Relaxed structures from a DFT study of interstitial H near the interface of amorphous Al2O3 on amorphous In3GaZn2O8

They can include metastable forms and reference structures, such as a clean host or a free molecule. Learned potentials proposed many of the starting structures, and made any amorphous part.

A periodic cell (Al52Ga10HIn30O158Zn20, charge +1), relaxed in r2SCAN:
271
Lattice="11 0 0 0 11 0 0 0 26.1985" pbc="T T T"
O 0.33 10.068 0.214
O 7.537 9.475 0.254
In 8.24 3.517 0.4
In 2.554 3.75 0.64
O 5.543 7.161 0.623
Zn 6.923 0.236 0.81
Zn 3.593 0.342 0.775
O 9.23 5.182 1.007
Ga 5.732 5.272 1.042
In 3.47 7.456 1.099
In 9.393 9.109 1.085
O 5.976 3.197 1.155
O 1.319 7.733 1.166
O 3.855 5.22 1.417
In 0.091 6.033 1.422
Zn 0.049 2.439 1.622
O 9.183 2.242 1.716
O 3.274 9.675 1.736
O 3.297 2.043 1.914
Zn 1.339 9.713 1.958
O 1.042 3.99 2.277
O 5.849 0.116 2.438
O 9.441 7.498 2.424
O 0.867 0.8 2.552
O 8.858 10.521 2.581
Zn 8.464 5.73 2.707
In 5.332 2.128 2.796
O 6.53 5.633 2.753
O 3.949 7.267 3.164
Zn 4.125 5.193 3.411
Ga 10.337 0.111 3.491
Ga 2.339 1.544 3.464
Zn 8.873 2.742 3.534
O 0.565 6.523 3.632
O 0.249 9.453 3.641
In 4.297 9.463 3.557
O 7.165 1.977 3.937
O 9.447 4.517 4.017
Ga 10.194 7.752 4.133
In 7.278 10.706 4.144
O 4.704 3.531 4.219
O 6.163 8.934 4.209
O 3.542 0.369 4.27
In 0.648 4.445 4.323
Zn 2.314 7.133 4.271
In 6.426 6.897 4.547
O 10.048 1.508 4.605
O 2.656 5.303 4.821
O 1.772 2.577 4.884
O 8.544 7.143 5.033
O 2.96 8.713 5.22
Zn 1.196 9.501 5.372
In 6.333 2.876 5.63
O 8.833 10.163 5.601
O 6.86 4.991 5.66
O 10.854 8.12 5.921
Zn 4.327 0.493 6.024
O 6.357 0.498 5.982
In 3.173 3.872 6.139
In 8.961 5.019 6.055
O 0.104 4.837 6.329
O 5.219 6.968 6.283
In 9.174 1.054 6.466
Zn 1.206 1.582 6.524
O 4.527 2.36 6.608
O 8.159 2.964 6.751
In 8.866 8.421 6.865
O 1.281 10.651 6.872
Zn 0.398 6.576 7.055
In 3.89 8.241 7.109
Zn 5.89 5.485 7.288
O 10.655 1.887 7.569
O 4.333 10.282 7.584
O 2.126 2.882 7.715
O 9.372 6.453 7.664
O 1.805 7.758 7.885
O 4.189 4.731 8.03
In 6.453 10.758 7.99
O 7.199 8.761 8.099
Ga 0.958 9.471 8.213
O 8.361 0.564 8.372
In 4.002 2.559 8.674
In 7.791 2.774 8.847
O 10.203 9.197 8.81
O 5.95 1.708 8.91
O 6.837 4.824 8.897
In 0.385 3.092 9.048
Zn 8.632 5.62 9.24
O 4.376 8.048 9.267
O 9.456 3.878 9.682
Zn 2.312 7.52 9.823
In 3.948 10.142 9.762
O 3.231 1.084 9.929
O 1.831 9.678 9.855
In 4.851 5.209 9.976
In 6.536 8.195 10.024
In 9.313 0.083 10.127
Ga 10.164 8.079 10.345
O 6.013 10.239 10.271
O 10.833 1.433 10.42
O 1.818 3.817 10.379
O 8.515 7.213 10.426
Zn 1.474 0.531 10.572
O 0.552 6.952 10.641
O 4.621 3.266 10.687
Zn 5.975 1.627 10.905
O 7.974 1.662 10.852
O 3.23 6.321 11.055
O 6.076 6.397 11.18
O 9.861 9.545 11.518
Ga 2.992 2.882 11.552
In 9.297 2.908 11.817
In 1.397 5.363 11.858
Zn 7.984 6.306 12.122
H 3.233 0.084 12.208
O 3.553 10.136 12.154
O 2.141 1.38 12.286
O 10.865 4.004 12.431
In 4.577 7.079 12.468
O 7.994 4.479 12.591
O 5.346 1.273 12.681
O 6.033 8.547 12.667
O 2.952 4.203 12.838
Zn 5.552 10.385 12.791
O 10.042 1.395 13.304
Ga 9.89 8.997 13.295
O 8.631 7.623 13.438
Ga 0.862 1.439 13.598
O 0.572 8.346 13.741
In 2.399 9.372 13.72
O 0.884 5.665 14.028
O 3.388 7.524 14.004
Ga 5.902 2.074 14.208
O 5.68 3.919 14.232
Al 10.951 4.21 14.162
Al 7.55 4.207 14.28
O 7.705 2.412 14.489
Zn 3.803 4.371 14.464
In 7.075 8.48 14.564
O 1.34 10.958 14.575
O 0.957 2.882 14.731
O 6.364 10.444 14.654
O 9.409 9.933 14.825
O 9.43 4.499 15.023
Al 0.694 7.07 14.98
In 9.145 1.071 15.214
O 7.266 5.714 15.333
O 3.036 9.357 15.745
O 5.241 1.563 15.918
O 4.024 5.769 15.92
O 10.157 7.255 15.866
Al 3.618 7.621 15.909
O 5.587 7.672 15.929
Al 8.943 5.958 15.97
O 1.893 6.885 16.226
Al 6.146 0.052 16.28
O 3.017 3.524 16.274
Al 9.73 8.972 16.32
Al 1.812 10.529 16.292
Al 5.754 5.84 16.389
Al 1.208 2.639 16.504
O 8.04 8.475 16.603
O 10.382 2.067 16.68
Al 2.345 5.191 16.71
O 7.824 0.386 16.792
O 2.052 1.151 16.886
O 0.265 9.726 16.939
Al 4.538 2.848 16.969
O 0.639 4.32 17.019
O 5.728 4.168 17.211
Al 9.757 3.57 17.408
O 5.47 9.843 17.376
O 8.864 5.149 17.535
Al 6.512 8.276 17.488
O 8.024 2.873 17.833
O 3.834 7.755 17.874
O 6.596 6.411 17.954
Al 7.244 4.442 18.125
O 2.571 10.261 18.213
Al 7.895 1.216 18.352
Al 4.071 9.414 18.357
O 4.189 2.031 18.463
O 2.528 5.308 18.459
Al 2.518 1.14 18.731
Al 0.81 9.63 18.683
O 1.41 2.59 18.809
Al 2.685 6.969 18.966
Al 1.09 4.383 19.111
O 6.443 0.607 19.166
O 10.179 3.503 19.192
O 1.303 8.01 19.164
O 6.794 8.56 19.241
O 10.126 9.109 19.278
O 9.31 0.892 19.369
O 0.013 5.767 19.446
O 0.775 0.225 19.562
Al 10.865 1.863 19.551
Al 7.181 6.828 19.69
O 7.473 4.758 19.871
Al 10.636 7.453 19.915
Al 5.052 1.561 19.981
Al 9.406 5.055 19.965
O 8.894 6.827 20.032
O 4.502 9.383 20.143
Al 6.35 10.011 20.299
Al 9.449 10.365 20.276
O 3.324 0.901 20.413
O 3.398 6.802 20.563
O 1.809 4.332 20.912
O 5.898 6.414 20.866
O 5.888 2.856 20.968
O 7.941 10.23 21.078
O 0.412 1.92 21.285
Al 6.102 4.66 21.323
Al 4.796 7.787 21.307
O 5.54 0.387 21.394
Al 0.926 0.207 21.479
Al 3.762 10.499 21.496
O 9.807 4.653 21.642
O 0.12 7.444 21.629
O 2.045 9.838 21.55
Al 2.913 5.517 21.66
O 10.383 10.42 21.748
O 6.138 8.807 21.97
Al 1.343 3.112 22.102
O 4.333 4.592 22.211
Al 6.478 1.699 22.306
Al 1.667 8.172 22.399
Al 0.08 5.773 22.54
O 3.594 8.296 22.59
O 8.141 2.294 22.691
Al 7.524 9.586 22.668
O 7.151 4.865 22.828
O 1.857 6.323 22.82
O 2.735 2.424 23.01
Al 8.782 4.089 22.976
O 0.613 4.064 23.343
O 3.949 10.925 23.306
O 0.987 0.43 23.441
Al 10.414 10.007 23.445
Al 4.114 3.412 23.518
O 8.943 8.907 23.485
O 7.001 0.093 23.578
O 5.558 2.397 23.691
O 9.795 5.895 23.79
Al 2.62 0.872 23.891
O 0.707 8.815 23.87
O 4.962 6.439 24.082
Al 6.512 5.765 24.236
Al 4.101 7.909 24.217
Al 8.505 1.497 24.265
Al 9.208 7.384 24.434
Al 5.38 10.803 24.357
O 9.801 0.325 24.582
O 9.308 3.361 24.603
O 5.345 9.098 24.824
O 7.511 7.115 24.85
Al 0.034 3.865 24.972
O 3.98 3.393 25.302
Al 0.5 0.614 25.373
O 2.776 8.046 25.352
O 2.318 0.628 25.569
Al 5.658 2.589 25.596
O 6.559 4.603 25.574
Al 0.983 8.409 25.631
O 7.43 1.784 25.662
O 5.159 0.766 25.838
O 10.227 7.768 25.816
Al 6.51 8.214 25.833
O 0.429 2.342 25.864
O 0.995 4.962 25.973

A periodic cell (Al52Ga10HIn30O158Zn20, charge +1), relaxed in r2SCAN:
271
Lattice="11 0 0 0 11 0 0 0 26.1985" pbc="T T T"
O 7.543 9.487 0.239
O 0.318 10.079 0.213
In 8.227 3.519 0.424
O 5.538 7.183 0.623
In 2.565 3.752 0.657
Zn 6.928 0.242 0.806
Zn 3.584 0.341 0.763
O 9.236 5.178 1.01
Ga 5.736 5.295 1.049
In 3.459 7.463 1.095
O 1.307 7.744 1.147
In 9.393 9.107 1.084
O 5.986 3.189 1.152
O 3.862 5.225 1.423
In 0.097 6.031 1.417
Zn 0.05 2.414 1.633
O 9.181 2.232 1.721
O 3.27 9.678 1.733
O 3.295 2.028 1.915
Zn 1.335 9.717 1.961
O 1.047 3.971 2.267
O 5.859 0.104 2.433
O 9.46 7.489 2.408
O 0.867 0.791 2.58
O 8.867 10.506 2.599
Zn 8.473 5.721 2.72
In 5.34 2.115 2.794
O 6.537 5.643 2.755
O 3.935 7.27 3.158
Zn 4.142 5.191 3.426
Ga 10.338 0.089 3.533
Ga 2.352 1.532 3.483
Zn 8.882 2.711 3.552
O 0.585 6.505 3.61
O 0.26 9.435 3.647
In 4.299 9.453 3.557
O 7.168 1.956 3.947
O 9.454 4.494 4.015
Ga 10.214 7.731 4.122
O 4.72 3.519 4.207
O 6.163 8.925 4.226
In 7.283 10.695 4.161
O 3.564 0.362 4.281
In 0.661 4.432 4.31
Zn 2.324 7.12 4.293
O 10.047 1.49 4.644
In 6.446 6.889 4.578
O 2.668 5.285 4.828
O 1.776 2.567 4.901
O 8.567 7.123 5.02
O 2.965 8.711 5.232
Zn 1.204 9.493 5.382
In 6.321 2.863 5.634
O 8.856 10.155 5.61
O 6.875 4.976 5.676
O 10.881 8.082 5.905
O 6.371 0.493 6.007
Zn 4.332 0.472 6.05
In 8.978 4.978 6.062
In 3.14 3.874 6.191
O 0.129 4.82 6.309
O 5.174 6.907 6.265
In 9.168 1.022 6.521
Zn 1.172 1.593 6.541
O 4.508 2.352 6.606
O 8.139 2.933 6.773
In 8.919 8.394 6.864
O 1.207 10.654 6.879
Zn 0.412 6.545 7.06
In 3.903 8.229 7.119
Zn 5.883 5.456 7.303
O 10.618 1.976 7.565
O 4.33 10.272 7.62
O 9.379 6.396 7.664
O 2.119 2.842 7.773
O 1.811 7.723 7.885
O 7.177 8.728 7.964
In 6.472 10.749 8.011
O 4.182 4.696 8.055
Ga 0.948 9.439 8.208
O 8.394 0.546 8.47
In 4.005 2.518 8.686
O 10.208 9.084 8.761
O 5.948 1.694 8.912
In 7.775 2.779 8.864
O 6.838 4.813 8.916
In 0.371 3.019 9.133
O 4.397 7.982 9.237
Zn 8.639 5.603 9.263
O 9.439 3.864 9.805
Zn 2.247 7.455 9.828
O 1.836 9.617 9.838
In 3.974 10.069 9.839
In 6.57 8.139 9.868
O 3.307 1.056 10.026
In 4.801 5.223 10.008
O 6.089 10.182 10.219
In 9.256 0.168 10.32
Ga 10.154 8.053 10.334
O 8.499 7.208 10.417
O 10.922 1.353 10.466
O 1.76 3.749 10.481
Zn 1.554 0.392 10.652
O 4.616 3.27 10.71
O 0.501 6.882 10.684
Zn 5.899 1.605 10.902
O 7.894 1.748 10.896
O 3.177 6.276 11.065
O 6.014 6.478 11.127
O 9.86 9.522 11.515
Ga 3.022 2.774 11.571
In 9.058 3.095 11.92
In 1.379 5.297 11.922
O 3.762 9.517 11.99
Zn 7.826 6.513 12.178
O 2.076 1.33 12.333
In 4.496 7.445 12.264
O 5.306 1.211 12.688
O 10.872 3.735 12.681
O 7.974 4.676 12.718
O 6.262 8.515 12.692
Zn 5.565 10.318 12.74
O 2.86 4.066 12.9
Ga 0.525 1.936 13.041
O 9.844 1.244 13.136
Ga 9.926 9.026 13.306
O 8.729 7.619 13.532
In 2.509 9.407 13.624
O 0.632 8.454 13.776
O 0.755 5.7 13.961
O 3.412 7.475 13.978
Ga 5.928 2.022 14.192
O 5.701 3.873 14.265
H 1.984 0.797 14.449
O 7.738 2.421 14.434
Al 7.524 4.232 14.368
Zn 3.882 4.457 14.372
Al 0.038 4.21 14.538
In 7.12 8.501 14.598
O 1.469 10.987 14.579
O 0.9 2.657 14.706
O 6.362 10.454 14.653
Al 0.721 7.115 14.938
O 9.449 9.945 14.859
In 9.201 1.071 15.175
O 9.379 4.433 15.222
O 7.263 5.726 15.404
O 3.12 9.354 15.696
Al 3.648 7.608 15.833
O 5.266 1.566 15.92
O 4.042 5.751 15.897
O 10.213 7.258 15.89
O 5.609 7.679 15.949
Al 8.926 6.036 16.045
O 1.927 6.892 16.164
Al 6.16 0.056 16.28
O 3.016 3.501 16.252
Al 9.775 8.966 16.332
Al 1.903 10.458 16.339
Al 5.743 5.861 16.424
Al 1.245 2.594 16.481
O 0.62 4.372 16.524
Al 2.345 5.18 16.623
O 8.09 8.418 16.629
O 10.387 2.053 16.725
O 7.845 0.399 16.767
O 2.102 1.11 16.861
Al 4.543 2.862 16.941
O 0.321 9.711 16.922
O 5.713 4.191 17.24
Al 9.701 3.617 17.27
O 5.499 9.842 17.385
Al 6.534 8.278 17.495
O 8.875 5.223 17.623
O 8.015 2.919 17.781
O 3.835 7.727 17.857
O 6.586 6.423 17.989
Al 7.231 4.479 18.144
O 2.599 10.232 18.191
Al 7.901 1.256 18.309
Al 4.094 9.379 18.34
O 4.195 2.049 18.446
O 2.423 5.298 18.385
O 1.418 2.66 18.648
Al 2.535 1.157 18.694
Al 0.827 9.643 18.675
Al 2.66 6.953 18.924
O 6.458 0.646 19.143
O 10.23 3.559 19.078
Al 1.112 4.389 19.236
O 1.3 8.02 19.155
O 6.805 8.579 19.246
O 9.312 0.927 19.336
O 10.136 9.149 19.26
Al 10.867 1.891 19.425
O 0.813 0.279 19.476
O 0.045 5.791 19.477
Al 7.185 6.851 19.71
O 7.475 4.769 19.888
Al 9.408 5.08 19.898
Al 10.636 7.485 19.912
Al 5.062 1.591 19.962
O 8.904 6.854 20.011
O 4.5 9.391 20.127
Al 9.433 10.404 20.249
Al 6.348 10.038 20.282
O 3.31 0.934 20.39
O 3.398 6.781 20.519
O 1.855 4.314 20.922
O 5.9 6.431 20.876
O 5.887 2.873 20.97
O 7.936 10.262 21.065
O 0.442 1.971 21.174
Al 6.11 4.673 21.332
Al 4.786 7.803 21.282
Al 0.942 0.254 21.421
O 5.529 0.407 21.361
O 2.045 9.861 21.507
Al 3.762 10.531 21.462
O 9.811 4.666 21.59
O 0.1 7.492 21.627
Al 2.929 5.537 21.669
O 10.396 10.47 21.697
O 6.127 8.829 21.951
Al 1.335 3.106 22.112
O 4.341 4.612 22.221
Al 6.485 1.706 22.309
Al 1.657 8.201 22.383
Al 0.054 5.798 22.507
O 3.576 8.278 22.57
O 8.147 2.323 22.685
Al 7.51 9.61 22.652
O 7.152 4.885 22.833
O 1.827 6.332 22.788
O 2.739 2.451 23.014
Al 8.8 4.141 22.965
O 0.579 4.068 23.329
O 3.944 10.933 23.276
O 0.987 0.492 23.373
O 8.946 8.937 23.447
Al 10.414 10.045 23.396
O 6.972 0.11 23.544
Al 4.12 3.431 23.527
O 5.559 2.411 23.689
O 9.746 5.913 23.733
Al 2.618 0.883 23.866
O 0.716 8.87 23.85
O 4.951 6.444 24.091
Al 6.507 5.781 24.242
Al 4.092 7.916 24.206
Al 8.543 1.566 24.265
Al 5.369 10.813 24.342
Al 9.192 7.412 24.401
O 9.814 0.352 24.549
O 9.312 3.379 24.602
O 7.5 7.146 24.83
O 5.334 9.11 24.81
Al 0.045 3.852 24.977
O 3.982 3.396 25.308
O 2.764 8.053 25.336
Al 0.497 0.612 25.367
O 2.312 0.599 25.536
O 7.437 1.792 25.649
Al 5.659 2.586 25.596
O 6.565 4.629 25.587
Al 0.974 8.429 25.616
O 5.154 0.769 25.827
O 10.223 7.783 25.777
Al 6.501 8.234 25.828
O 0.432 2.333 25.866
O 1.002 4.958 25.965

A periodic cell (Al52Ga10HIn30O158Zn20, net moment 1 μB), relaxed in r2SCAN:
271
Lattice="11 0 0 0 11 0 0 0 26.1985" pbc="T T T"
O 7.539 9.48 0.242
O 0.329 10.069 0.201
In 8.223 3.524 0.411
In 2.554 3.754 0.645
O 5.532 7.167 0.604
Zn 6.935 0.244 0.811
Zn 3.59 0.349 0.773
O 9.228 5.189 0.992
Ga 5.726 5.28 1.038
O 5.971 3.195 1.145
In 3.46 7.465 1.101
In 9.392 9.109 1.088
O 1.308 7.735 1.153
O 3.851 5.228 1.411
In 0.095 6.024 1.429
Zn 0.044 2.43 1.629
O 9.175 2.251 1.716
O 3.27 9.68 1.73
O 3.288 2.046 1.907
Zn 1.335 9.721 1.955
O 1.033 3.993 2.268
O 5.849 0.127 2.422
O 9.451 7.494 2.416
O 0.861 0.799 2.56
O 8.86 10.53 2.572
O 6.532 5.639 2.737
Zn 8.465 5.733 2.704
In 5.329 2.131 2.797
O 3.941 7.274 3.159
Zn 4.136 5.207 3.414
Ga 10.329 0.104 3.517
Ga 2.338 1.546 3.469
Zn 8.877 2.746 3.542
O 0.579 6.524 3.626
O 0.247 9.448 3.632
In 4.296 9.469 3.56
O 7.167 1.98 3.936
O 9.451 4.526 4.013
Ga 10.204 7.747 4.13
In 7.275 10.715 4.146
O 4.713 3.542 4.205
O 6.176 8.934 4.169
O 3.555 0.382 4.268
In 0.654 4.447 4.325
Zn 2.325 7.139 4.301
O 10.058 1.524 4.611
In 6.435 6.907 4.555
O 2.66 5.304 4.818
O 1.78 2.588 4.887
O 8.557 7.151 5.028
O 2.981 8.727 5.23
Zn 1.21 9.501 5.357
In 6.334 2.89 5.626
O 8.858 10.182 5.579
O 6.86 5.006 5.659
O 10.873 8.117 5.914
Zn 4.313 0.501 6.043
O 6.345 0.493 5.98
In 8.965 5.025 6.06
In 3.169 3.896 6.165
O 0.115 4.831 6.335
O 5.222 6.997 6.287
In 9.178 1.064 6.479
Zn 1.214 1.586 6.521
O 4.53 2.377 6.602
O 8.165 2.975 6.75
O 1.271 10.657 6.849
In 8.887 8.437 6.859
Zn 0.404 6.575 7.065
In 3.912 8.283 7.144
Zn 5.895 5.514 7.294
O 10.67 1.876 7.586
O 4.305 10.337 7.649
O 2.142 2.863 7.737
O 9.383 6.46 7.66
O 1.81 7.762 7.89
O 4.197 4.744 8.041
In 6.443 10.789 8.002
O 7.204 8.794 8.059
Ga 0.955 9.473 8.192
O 8.363 0.598 8.395
In 4.033 2.585 8.675
O 10.207 9.198 8.811
O 5.951 1.729 8.916
In 7.782 2.8 8.852
O 6.857 4.851 8.896
In 0.379 3.104 9.048
Zn 8.648 5.643 9.25
O 4.391 8.06 9.288
O 9.459 3.886 9.701
Zn 2.323 7.485 9.807
O 1.83 9.73 9.819
In 3.948 10.15 9.874
In 4.886 5.282 9.989
In 6.612 8.246 9.997
O 3.258 1.183 10.086
In 9.298 0.1 10.169
O 6.042 10.295 10.262
O 1.81 3.816 10.382
O 8.552 7.224 10.441
Ga 10.196 8.089 10.355
Zn 1.464 0.522 10.507
O 10.847 1.449 10.474
O 4.703 3.329 10.684
O 0.58 6.959 10.673
Zn 5.966 1.608 10.927
O 7.955 1.684 10.893
O 3.233 6.302 11.067
O 6.069 6.51 11.171
Ga 3.057 2.909 11.454
O 9.9 9.544 11.548
In 9.277 2.959 11.82
In 1.415 5.355 11.886
O 3.694 9.583 12.045
Zn 7.909 6.365 12.142
In 4.515 7.491 12.268
O 2.148 1.376 12.371
O 10.883 3.973 12.466
O 7.999 4.518 12.616
O 6.257 8.616 12.643
H 2.94 0.914 12.704
O 5.165 1.261 12.693
Zn 5.514 10.375 12.769
O 2.885 4.087 12.853
O 10.003 1.381 13.324
Ga 9.899 8.959 13.308
O 8.683 7.56 13.517
Ga 0.78 1.406 13.69
In 2.429 9.302 13.66
O 0.579 8.328 13.789
O 3.443 7.433 13.998
O 0.899 5.638 14.072
Ga 5.839 2.057 14.201
O 5.667 3.905 14.221
Al 10.959 4.189 14.196
Al 7.515 4.19 14.276
Zn 3.857 4.561 14.334
O 7.657 2.386 14.457
O 1.411 10.922 14.532
In 7.107 8.515 14.572
O 6.327 10.471 14.656
O 0.94 2.85 14.779
O 9.408 9.922 14.834
Al 0.7 7.051 15.014
O 9.441 4.445 15.082
In 9.094 1.067 15.232
O 7.27 5.668 15.361
O 3.063 9.329 15.709
O 5.207 1.568 15.925
O 4.039 5.739 15.924
O 10.169 7.228 15.912
Al 3.644 7.596 15.867
O 5.609 7.66 15.93
Al 8.945 5.936 15.978
O 1.917 6.872 16.24
Al 6.11 0.059 16.284
O 2.978 3.508 16.322
Al 9.742 8.952 16.323
Al 1.841 10.489 16.265
Al 5.763 5.831 16.399
Al 1.227 2.627 16.56
O 8.047 8.481 16.616
O 10.373 2.035 16.707
Al 2.355 5.172 16.704
O 7.79 0.385 16.796
O 2.052 1.108 16.87
O 0.286 9.703 16.917
Al 4.51 2.858 16.97
O 0.614 4.319 17.031
O 5.717 4.162 17.231
Al 9.759 3.573 17.377
O 5.466 9.835 17.379
Al 6.513 8.27 17.484
O 8.862 5.151 17.561
O 8.02 2.869 17.821
O 3.851 7.731 17.871
O 6.598 6.406 17.962
Al 7.241 4.434 18.128
O 2.579 10.232 18.205
Al 7.884 1.218 18.35
Al 4.076 9.387 18.355
O 4.181 2.014 18.462
O 2.521 5.296 18.457
Al 2.517 1.112 18.714
Al 0.816 9.618 18.663
O 1.405 2.575 18.757
Al 2.684 6.958 18.95
Al 1.071 4.377 19.085
O 6.438 0.605 19.169
O 10.18 3.495 19.178
O 1.301 7.999 19.155
O 6.79 8.557 19.24
O 10.125 9.104 19.259
O 9.303 0.881 19.36
O 0.007 5.764 19.441
O 0.779 0.217 19.533
Al 10.858 1.851 19.515
Al 7.176 6.825 19.689
O 7.467 4.746 19.875
Al 9.4 5.049 19.942
Al 10.631 7.448 19.904
Al 5.042 1.553 19.98
O 8.888 6.824 20.026
O 4.498 9.371 20.142
Al 6.343 10.005 20.295
Al 9.441 10.354 20.263
O 3.307 0.888 20.411
O 3.392 6.796 20.555
O 1.799 4.317 20.894
O 5.892 6.407 20.861
O 5.881 2.846 20.967
O 7.936 10.226 21.073
O 0.415 1.914 21.251
Al 6.098 4.651 21.317
Al 4.79 7.778 21.305
O 5.528 0.379 21.388
Al 0.929 0.203 21.453
O 2.037 9.825 21.533
Al 3.755 10.486 21.491
O 9.8 4.652 21.625
Al 2.901 5.505 21.64
O 0.11 7.445 21.619
O 10.384 10.418 21.728
O 6.134 8.799 21.965
Al 1.329 3.105 22.089
O 4.324 4.585 22.197
Al 6.475 1.687 22.309
Al 1.659 8.166 22.388
Al 0.067 5.77 22.522
O 3.586 8.294 22.583
O 8.137 2.299 22.686
Al 7.514 9.588 22.664
O 7.143 4.867 22.822
O 1.845 6.313 22.8
O 2.725 2.427 23.001
Al 8.779 4.104 22.97
O 0.593 4.055 23.331
O 3.938 10.922 23.298
O 0.983 0.429 23.42
Al 10.414 10.014 23.429
Al 4.106 3.413 23.511
O 8.941 8.914 23.473
O 6.981 0.094 23.561
O 5.549 2.398 23.683
O 9.773 5.898 23.766
Al 2.612 0.874 23.88
O 0.704 8.815 23.856
O 4.954 6.439 24.057
Al 6.503 5.77 24.229
Al 4.096 7.909 24.212
Al 8.524 1.531 24.266
Al 9.199 7.39 24.422
Al 5.369 10.805 24.352
O 9.801 0.334 24.565
O 9.302 3.365 24.596
O 7.501 7.125 24.835
O 5.34 9.1 24.815
Al 0.032 3.858 24.97
O 3.973 3.397 25.293
O 2.768 8.045 25.342
Al 0.496 0.612 25.37
O 2.313 0.631 25.557
Al 5.651 2.589 25.589
O 6.552 4.61 25.566
Al 0.974 8.41 25.622
O 7.428 1.789 25.651
O 5.152 0.77 25.827
O 10.219 7.776 25.799
Al 6.507 8.223 25.829
O 0.414 2.336 25.86
O 0.993 4.959 25.962
